Relaxed structures: P63/mmc La(0001) on Fm-3m CoSi2(111)

7 cells of La(0001) on 7 of CoSi2(111), with [4-510] along [2-31]; the film is strained by +0.1% and +0.1% in the plane and +0.1% along its normal. The learned potential PET-MAD placed the film on the substrate, for up to three pairs of terminations. DFT then relaxed up to 6 Å on each side of the interface, with the rest of the substrate held and the rest of the film rigid, and the same atoms of each slab alone.

The interface (Co28La28Si56), relaxed in r2SCAN+rVV10:
112
Lattice="-1.8766 9.7513 0 -7.5065 -6.5009 0 0 0 34.56" pbc="T T F"
Si -7.512 -4.333 6.697
Si -5.635 -1.082 6.697
Si -1.882 -1.083 6.697
Si -7.512 2.168 6.697
Si -3.759 2.168 6.697
Si -5.635 5.418 6.697
Si -1.882 5.418 6.697
Co -5.634 -3.252 7.314
Co -7.511 -0.002 7.314
Co -3.757 -0.002 7.314
Co -0.004 -0.002 7.314
Co -5.634 3.248 7.314
Co -1.881 3.248 7.314
Co -3.757 6.499 7.314
Si -7.51 -2.167 8.091
Si -3.757 -2.167 8.091
Si -5.634 1.083 8.091
Si -1.881 1.083 8.091
Si -7.51 4.333 8.091
Si -3.757 4.333 8.091
Si -1.881 7.584 8.091
Si -5.633 -3.249 9.615
Si -7.509 0.002 9.615
Si -3.756 0.001 9.615
Si -0.003 0.001 9.615
Si -5.633 3.252 9.615
Si -1.879 3.252 9.615
Si -3.756 6.502 9.615
Co -7.513 -2.167 10.387
Co -3.76 -2.167 10.387
Co -5.637 1.084 10.387
Co -1.883 1.084 10.387
Co -7.513 4.334 10.387
Co -3.76 4.334 10.387
Co -1.883 7.585 10.387
Si -7.51 -4.333 11.154
Si -5.633 -1.083 11.154
Si -1.88 -1.083 11.154
Si -7.51 2.168 11.154
Si -3.757 2.168 11.154
Si -5.633 5.418 11.154
Si -1.88 5.418 11.154
Si -7.501 -2.166 12.69
Si -3.748 -2.168 12.69
Si -5.625 1.084 12.69
Si -1.871 1.085 12.691
Si -7.501 4.336 12.691
Si -3.749 4.334 12.69
Si -1.871 7.584 12.69
Co -5.625 -1.079 13.449
Co -1.871 -1.08 13.449
Co -1.872 5.421 13.449
Co -7.502 -4.328 13.45
Co -7.503 2.173 13.45
Co -3.75 2.171 13.45
Co -5.625 5.421 13.453
Si -7.502 -6.489 14.225
Si -5.625 -3.24 14.226
Si -7.503 0.01 14.222
Si -3.749 0.009 14.223
Si -5.627 3.259 14.227
Si -1.874 3.26 14.225
Si -3.748 6.51 14.225
Si -7.486 -4.325 15.724
Si -5.61 -1.078 15.723
Si -1.855 -1.079 15.722
Si -7.487 2.174 15.724
Si -3.736 2.172 15.724
Si -5.609 5.421 15.728
Si -1.856 5.421 15.723
Co -5.608 -3.243 16.529
Co -7.486 0.005 16.52
Co -3.73 0.002 16.525
Co -9.366 3.259 16.527
Co -5.611 3.251 16.534
Co -1.858 3.253 16.527
Co -3.727 6.506 16.528
Si -7.491 -2.163 17.128
Si -3.725 -2.167 17.125
Si -5.608 1.074 17.129
Si -1.862 1.086 17.126
Si -7.491 4.34 17.128
Si -3.733 4.335 17.13
Si -1.849 7.592 17.127
La -7.497 -4.33 19.134
La -5.603 -1.118 19.126
La -1.843 -1.082 19.137
La -7.46 2.177 19.127
La -3.746 2.169 19.142
La -5.613 5.415 19.13
La -1.862 5.434 19.124
La -6.141 -3.954 22.734
La -5.68 -0.176 22.723
La -2.141 1.157 22.69
La -8.633 2.047 22.726
La -5.133 3.51 22.734
La -1.645 4.836 22.742
La -4.644 7.166 22.733
La -4.706 -2.092 25.646
La -1.221 -0.699 25.646
La -7.655 0.23 25.646
La -4.17 1.623 25.646
La -0.684 3.016 25.646
La -7.119 3.945 25.646
La -3.633 5.338 25.646
La -7.387 -5.5 28.411
La -6.85 -1.785 28.411
La -3.365 -0.392 28.411
La -6.314 1.929 28.411
La -2.829 3.322 28.411
La -5.778 5.644 28.411
La -2.293 7.037 28.411

The strained slab of P63/mmc La(0001) alone (La28), relaxed in r2SCAN+rVV10:
28
Lattice="-1.8766 9.7513 0 -7.5065 -6.5009 0 0 0 22.4" pbc="T T F"
La -7.177 -2.045 6.864
La -3.692 -0.652 6.864
La -0.207 0.741 6.864
La -6.641 1.67 6.864
La -3.156 3.063 6.864
La -6.105 5.385 6.864
La -2.62 6.778 6.864
La -5.114 -2.467 9.692
La -1.629 -1.074 9.692
La -8.063 -0.146 9.692
La -4.578 1.247 9.692
La -1.093 2.64 9.692
La -7.527 3.569 9.692
La -4.042 4.962 9.692
La -7.169 -2.077 12.744
La -3.684 -0.684 12.744
La -0.199 0.709 12.744
La -6.633 1.638 12.744
La -3.148 3.031 12.744
La -6.097 5.353 12.744
La -2.612 6.746 12.744
La -6.365 -4.092 15.509
La -5.829 -0.377 15.509
La -2.343 1.016 15.509
La -8.777 1.944 15.509
La -5.292 3.338 15.509
La -1.807 4.731 15.509
La -4.756 7.052 15.509
